Relaxed structures: amorphous Zn62W20Ge18 oxide

A learned potential made each cell by melting and quenching, and DFT then relaxed it at 0 K.

A cell of the glass, with its volume free (Ge7O62W8Zn24), relaxed in r2SCAN+rVV10:
101
Lattice="10.8848 0 0 0 10.8848 0 0 0 10.8848" pbc="T T T"
W 6.183 4.336 0.133
Zn 8.847 6.574 0.175
Zn 5.936 7.467 0.367
O 10.482 2.672 0.463
O 2.045 4.082 0.619
O 7.999 0.437 0.83
Ge 3.969 1.224 0.845
O 7.563 3.399 0.819
O 7.707 8.116 0.916
O 2.21 1.289 1
O 1.811 6.798 1.004
O 4.368 8.568 1.027
O 0.086 10.476 1.038
O 4.789 2.745 1.101
Ge 1.173 2.705 1.217
Zn 3.78 4.408 1.624
Zn 9.244 3.681 1.803
O 9.453 5.575 1.753
O 5.929 5.092 2.02
O 4.541 0.114 2.099
O 10.632 7.968 2.272
O 2.127 9.373 2.441
Ge 8.415 0.631 2.527
W 0.353 9.718 2.624
Zn 7.792 8.622 2.82
O 9.264 2.099 2.919
O 1.017 3.024 2.948
Zn 1.854 6.429 2.907
W 4.186 8.979 2.852
O 9.228 10.006 2.978
Ge 9.942 6.529 3.163
O 2.991 4.818 3.268
O 5.894 8.764 3.274
Zn 5.294 1.258 3.51
O 3.526 7.391 3.502
Ge 6.495 4.583 3.6
O 0.57 0.316 3.746
O 7.15 0.457 3.756
O 0.405 5.874 4.004
O 8.618 7.33 3.991
O 3.396 1.98 4.137
O 5.866 3.038 4.065
O 8.193 4.622 4.139
Ge 2.328 3.435 4.267
Zn 10.598 2.062 4.35
O 3.732 9.972 4.42
Zn 2.318 0.481 4.568
O 0.421 8.724 4.608
Zn 4.019 5.862 4.75
O 5.913 5.864 4.681
Zn 7.663 6.456 5.362
O 1.107 2.851 5.478
O 5.657 0.685 5.64
O 8.778 1.753 5.598
O 3.364 4.219 5.635
W 7.548 0.423 5.816
Zn 4.824 2.657 5.805
Zn 8.065 3.607 5.775
O 8.495 9.816 5.925
W 1.155 8.832 6.204
Zn 4.483 10.085 6.231
O 2.484 7.6 6.34
O 1.75 10.505 6.279
O 5.986 8.874 6.584
O 6.445 3.4 6.827
O 9.42 4.485 6.907
Zn 2.18 3.269 7.146
O 7.698 6.687 7.234
O 3.692 1.929 7.352
O 5.11 6.431 7.488
O 10.812 8.652 7.481
O 7.342 0.58 7.624
Zn 3.151 6.391 7.645
Zn 5.259 4.525 7.847
W 6.414 7.783 7.903
Zn 9.168 9.636 7.904
O 3.761 10.003 8.02
O 3.351 4.546 8.185
Zn 6.972 2.264 8.353
Ge 3.239 0.722 8.519
O 0.773 3.675 8.506
W 9.923 4.042 8.545
O 7.709 8.77 8.871
O 1.629 1.056 8.997
O 8.843 2.632 9.01
O 1.751 6.504 9.111
O 5.912 3.388 9.467
O 5.349 7.994 9.48
O 9.661 10.615 9.535
O 9.672 5.371 9.661
Zn 2.695 4.63 9.885
Zn 4.069 9.342 9.99
O 4.248 0.514 10.116
Zn 0.664 10.747 10.052
O 2.01 9.164 10.173
O 7.05 5.812 10.421
W 1.19 7.574 10.435
O 10.32 7.835 10.412
Zn 9.234 1.402 10.518
Zn 8.414 9.54 10.669
O 4.485 5.246 10.878

A cell of the glass, with its volume free (Ge7O63W8Zn25), relaxed in r2SCAN+rVV10:
103
Lattice="10.8551 0 0 0 10.8551 0 0 0 10.8551" pbc="T T T"
O 4.848 5.004 0.027
O 6.896 7.088 0.042
Zn 3.035 4.258 0.247
Zn 6.336 3.926 0.429
O 8.158 3.401 0.643
O 1.719 5.561 0.621
O 1.673 8.929 0.67
Zn 4.349 1.195 0.819
Zn 9.72 4.543 0.943
Ge 8.923 10.778 1.197
O 9.169 9.038 1.286
Zn 4.211 9.007 1.442
O 3.608 2.795 1.466
O 0.132 3.068 1.471
Zn 7.579 7.901 1.681
O 7.345 0.493 1.784
Zn 0.269 8.854 1.911
O 10.172 0.452 2.36
Zn 7.445 2.41 2.439
O 6.009 3.72 2.408
O 6.11 9.022 2.362
Zn 1.388 5.372 2.49
O 10.325 5.532 2.51
O 4.143 10.718 2.618
O 1.695 1.319 2.891
Ge 4.322 3.601 2.894
O 3.621 7.787 2.881
W 0.079 2.252 3.035
O 3.223 4.972 3.003
O 7.929 6.7 3.185
O 9.104 2.692 3.434
O 1.376 9.606 3.536
W 6.566 10.377 3.53
Ge 2.646 10.817 3.521
Ge 9.602 6.556 3.691
O 10.308 8.149 3.738
O 6.162 1.277 3.824
O 8.235 9.999 3.897
O 0.8 3.476 4.138
Zn 10.161 10.176 4.123
O 5.147 5.872 4.213
O 1.622 6.432 4.241
W 3.512 6.664 4.254
O 4.055 2.956 4.522
Zn 6.898 6.363 4.749
Zn 8.54 3.758 4.924
Zn 1.097 8.169 4.958
O 10.629 0.96 5.063
O 3.087 0.291 5.174
O 9.568 5.656 5.243
Zn 4.724 1.316 5.285
O 6.029 9.921 5.278
Zn 1.959 3.822 5.624
O 6.903 4.355 5.578
O 3.629 7.811 5.67
Zn 4.99 4.242 5.779
O 3.296 5.156 6.006
O 7.885 1.04 6.145
Zn 1.464 0.522 6.224
Ge 9.55 1.581 6.423
O 9.637 3.301 6.406
O 1.067 9.52 6.403
O 6.851 6.986 6.495
O 0.296 7.298 6.722
Ge 10.446 5.672 6.841
Zn 5.113 7.556 6.911
O 1.754 2.255 6.971
O 8.453 9.524 6.994
W 6.915 10.362 7.003
O 5.414 1.034 7.055
O 0.92 4.649 7.273
Zn 7.213 5.194 7.263
O 5.151 3.516 7.71
O 10.318 0.977 7.878
Zn 2.814 5.504 7.892
O 5.712 9.218 7.878
O 9.121 5.854 8.029
W 1.241 8.545 8.009
O 4.458 6.49 8.419
W 6.072 2.19 8.466
O 7.671 2.987 8.515
O 2.708 9.508 8.511
O 7.136 0.414 8.646
W 1.182 2.695 8.701
O 1.763 6.977 8.819
Zn 9.324 10.351 8.832
O 6.843 5.633 9.109
O 0.079 9.228 9.124
O 2.502 3.822 9.208
O 8.502 8.45 9.292
Zn 4.515 9.324 9.336
O 10.539 3.349 9.437
W 8.359 6.744 9.581
O 1.602 1.281 9.698
Zn 8.917 2.415 9.957
Ge 5.306 6.433 9.991
O 5.513 2.172 10.189
Zn 2.056 10.413 10.4
O 9.262 0.58 10.486
O 4.278 7.785 10.669
O 9.543 6.229 10.781
Zn 2.246 7.223 10.798
O 4.028 10.456 10.796

A cell of the glass, with its volume free (Ge7O62W8Zn24), relaxed in r2SCAN+rVV10:
101
Lattice="10.6945 0 0 0 10.6945 0 0 0 10.6945" pbc="T T T"
W 10.183 3.072 0.032
O 10.188 7.324 0.036
Zn 6.987 7.232 0.057
O 2.89 5.386 0.439
O 2.336 2.705 0.504
Zn 6.656 3.334 0.545
W 0.771 8.466 0.57
Zn 4.233 9.247 0.586
Ge 4.532 5.87 0.701
O 3.516 0.351 0.856
O 10.363 1.555 1.022
Ge 7.19 0.084 1.182
O 6.096 9.45 1.165
O 10.682 4.215 1.508
O 6.664 1.717 1.769
Zn 1.551 5.282 1.883
O 7.418 7.09 1.869
O 0.388 9.584 1.913
O 1.358 7.253 1.991
O 7.742 4.443 2.067
O 8.432 10.268 2.254
O 4.815 6.32 2.367
Zn 2.68 2.476 2.565
O 3.938 8.933 2.631
Zn 10.101 0.48 2.674
Zn 5.807 8.138 2.672
O 4.522 3.236 2.877
W 8.036 5.817 3.141
Zn 3.053 7.247 3.147
Ge 5.75 2.063 3.283
Zn 10.279 3.607 3.316
O 9.382 7.239 3.447
O 2.32 0.701 3.484
O 2.641 5.394 3.533
Zn 8.387 8.9 3.606
O 9.351 1.997 3.701
Zn 0.397 8.136 3.684
O 5.106 0.5 3.764
O 1.348 3.054 3.871
Ge 3.473 10.145 3.851
Zn 4.639 5.058 4.004
O 9.232 4.9 4.317
O 6.628 5.82 4.25
O 6.621 8.68 4.312
O 2.132 8.75 4.418
O 10.138 9.84 4.398
O 6.763 2.707 4.549
Zn 1.216 1.411 4.953
Zn 2.017 4.465 5.05
Ge 8.357 2.097 5.154
O 4.33 7.035 5.329
Zn 6.144 10.331 5.277
O 7.95 0.407 5.51
O 4.024 9.768 5.534
Zn 6.245 7.397 5.735
O 4.133 4.031 5.764
O 1.631 6.835 5.916
Ge 3.016 8.073 5.893
O 10.443 1.17 6.135
Zn 8.772 5.154 6.22
O 8.685 8.5 6.154
W 9.615 9.986 6.209
O 2.646 1.846 6.301
O 8.741 3.206 6.481
O 1.052 4.236 6.711
O 5.175 1.321 6.933
O 7.057 5.959 6.884
W 4.022 2.714 6.995
O 6.295 9.237 7.059
O 0.379 9.431 7.094
Ge 0.928 5.939 7.239
Zn 10.516 2.73 7.324
O 9.903 6.163 7.472
Zn 4.277 10.32 7.541
O 3.089 8.69 7.619
O 5.903 3.62 7.94
O 8.632 10.625 7.929
O 4.762 6.185 8.257
W 6.264 5.282 8.403
Zn 1.599 9.858 8.483
O 3.281 3.19 8.631
W 7.05 9.818 8.621
O 1.875 6.258 8.659
O 2.918 0.563 8.838
O 10.604 2.035 9.149
Zn 3.418 7.38 9.078
O 7.65 8.35 9.349
O 5.416 10.197 9.308
Zn 9.635 6.045 9.404
Zn 2.169 4.523 9.549
O 7.71 5.741 9.515
Zn 9.674 0.394 9.683
O 0.193 4.479 9.663
O 0.324 9.779 9.946
O 7.777 0.318 10.223
W 3.478 1.594 10.29
O 5.135 2.167 10.312
O 8.454 3.227 10.482
O 5.622 4.814 10.512
O 2.474 8.498 10.513
O 4.914 7.419 10.577

A cell of the glass, with its volume free (Ge7O62W8Zn24), relaxed in r2SCAN+rVV10:
101
Lattice="10.9497 0 0 0 10.9497 0 0 0 10.9497" pbc="T T T"
O 7.48 10.669 0.084
Ge 5.853 0.367 0.216
O 2.992 1.858 0.231
O 7.704 5.718 0.261
O 3.604 7.641 0.262
O 9.209 8.541 0.455
O 0.474 9.747 0.904
Zn 10.132 1.951 1.16
O 10.579 6.583 1.194
O 5.89 8.611 1.443
Zn 7.716 9.18 1.421
O 9.253 3.744 1.524
O 2.162 5.265 1.459
O 6.498 3.334 1.615
W 0.516 4.674 1.558
Zn 4.109 4.749 1.72
W 7.702 4.661 1.707
W 10.889 8.354 1.79
O 5.305 0.487 1.871
O 0.827 2.863 1.915
Zn 2.554 1.875 2.085
O 5.704 5.748 2.388
O 9.12 1.022 2.475
O 1.535 7.9 2.644
Zn 5.574 2.165 2.865
O 3.888 3.106 2.854
Zn 5.16 9.709 2.974
O 7.408 9.975 3.139
O 2.61 0.324 3.162
O 8.181 5.478 3.219
O 9.847 8.779 3.171
O 0.167 5.165 3.305
O 4.235 7.962 3.616
O 3.447 5.611 3.776
Ge 2.642 7.191 3.79
W 8.215 0.509 3.936
W 5.447 6.332 4.13
O 6.986 1.77 4.168
O 6.827 7.415 4.341
Zn 9.64 5.093 4.428
Zn 3.09 3.739 4.489
Zn 8.321 8.555 4.542
O 4.605 10.569 4.688
O 5.79 4.754 4.927
W 2.85 0.257 4.957
O 1.973 2.014 4.979
O 9.66 0.453 5.092
O 9.716 3.268 5.281
O 1.823 7.102 5.313
O 1.653 9.981 5.384
Zn 0.035 1.837 5.496
O 7.511 10.279 5.524
Zn 0.542 8.412 5.787
O 4.704 6.857 6.006
O 9.625 8.45 5.989
O 8.805 5.526 6.187
Zn 5.754 10.143 6.257
O 3.23 4.094 6.362
O 3.443 0.773 6.726
Ge 8.939 3.871 6.745
Zn 5.204 4.293 6.735
Zn 2.697 5.965 6.696
Zn 8.948 10.19 6.769
O 7.385 3.024 7.02
Zn 2.384 2.417 7.123
Zn 8.812 7.125 7.213
O 7.109 8.056 7.188
O 0.515 1.366 7.32
O 4.682 9.094 7.486
O 0.931 5.709 7.624
W 5.543 7.3 7.689
O 1.069 8.605 7.745
O 6.384 0.431 7.791
O 6.178 5.621 7.804
Zn 0.706 10.484 7.966
O 9.855 3.593 8.183
O 5.07 3.073 8.251
O 3.649 6.636 8.401
Zn 3.754 10.44 8.404
W 6.629 2.037 8.463
O 9.663 10.587 8.461
Ge 0.611 7.152 8.581
Zn 9.954 1.679 8.68
Zn 0.568 4.274 8.914
O 9.813 7.166 8.896
O 2.075 2.951 9.01
O 2.124 10.949 9.241
O 8.107 2.007 9.447
O 5.897 7.653 9.573
Zn 4.005 3.151 9.935
Ge 1.716 1.496 10.052
Ge 3.176 6.364 10.083
O 1.446 6.771 10.08
Zn 9.043 9.943 10.081
O 5.621 1.806 10.191
O 4.768 10.149 10.307
O 10.942 1.462 10.426
Zn 9.263 6.632 10.642
O 0.034 4.499 10.741
O 4.012 4.924 10.668
Ge 5.084 8.472 10.869

A cell of the glass, with its volume free (Ge7O59W7Zn24), relaxed in r2SCAN+rVV10:
97
Lattice="10.7633 0 0 0 10.7633 0 0 0 10.7633" pbc="T T T"
O 9.746 5.022 0.134
Zn 6.676 6.458 0.143
W 4.089 9.174 0.07
O 9.025 2.459 0.185
O 8.264 10.635 0.208
Zn 10.142 6.916 0.433
O 5.213 7.835 0.364
Ge 5.467 1.612 1.003
O 8.273 7.299 1.073
O 5.127 10.625 1.207
O 1.158 1.377 1.407
Zn 4.494 4.527 1.417
O 1.549 4.993 1.416
O 3.028 9.085 1.522
Zn 8.425 1.068 1.592
O 4.131 2.649 1.594
O 6.204 5.374 1.788
O 0.657 7.402 1.837
O 6.797 1.959 2.153
Zn 10.668 2.441 2.417
Zn 7.49 4.082 2.415
O 3.612 5.992 2.513
Zn 2.763 1.803 2.678
O 9.324 3.725 2.696
W 1.876 6.573 2.856
Zn 8.022 7.68 2.906
Zn 5.383 10.074 3.038
Zn 5.346 6.585 3.192
Zn 2.522 9.797 3.225
O 9.241 1.04 3.365
O 6.158 8.293 3.422
O 0.719 10.383 3.35
O 3.748 0.444 3.665
O 1.395 2.647 3.774
O 8.651 9.235 3.92
Zn 10.09 4.752 4.029
O 2.409 7.941 3.976
O 6.524 3.67 4.077
O 1.056 5.593 4.057
O 8.826 6.301 4.139
Zn 6.991 1.727 4.163
W 9.999 10.372 4.313
O 6.195 0.023 4.683
O 5.485 6.126 5.134
O 0.135 8.62 5.112
Zn 6.793 9.01 5.23
Ge 1.478 2.941 5.49
Ge 6.261 4.594 5.501
Zn 4.403 0.366 5.578
O 10.688 3.829 5.826
O 2.808 4.084 5.84
O 2.88 9.831 5.761
O 7.801 1.959 5.916
Ge 8.694 6.513 5.864
O 10.112 0.285 5.969
W 1.693 8.549 6.037
O 7.837 4.975 6.328
O 7.973 7.993 6.411
O 2.499 7.028 6.513
O 1.865 1.652 6.572
O 5.32 3.61 6.578
Zn 4.527 7.081 6.594
Zn 8.998 3.229 6.744
O 5.412 8.757 6.816
O 10.077 6.619 6.957
O 5.299 0.983 7.228
Ge 7.036 1.251 7.328
Zn 0.426 5.168 7.397
Zn 0.695 0.462 7.451
W 3.726 4.226 7.506
O 1.018 9.222 7.607
O 7.585 10.369 7.847
O 4.573 5.731 7.976
Zn 9.065 8.002 8.113
O 2.029 4.767 8.256
Ge 6.299 9.175 8.275
O 8.086 2.185 8.442
O 9.775 4.107 8.375
O 3.822 2.957 8.689
Zn 4.524 1.17 9.057
O 7.243 7.969 9.161
O 0.237 0.71 9.331
Zn 1.092 8.36 9.397
O 5.198 9.968 9.397
Zn 9.032 0.839 9.559
O 9.984 8.353 9.74
O 2.945 8.46 9.663
W 8.785 3.936 9.905
O 7.24 4.821 9.897
O 1.015 6.383 9.913
O 1.407 3.097 10.138
O 2.988 0.48 10.158
O 5.918 1.967 10.171
Ge 1.485 1.332 10.448
W 1.89 4.868 10.401
O 3.625 5.141 10.511
Zn 8.25 8.853 10.718
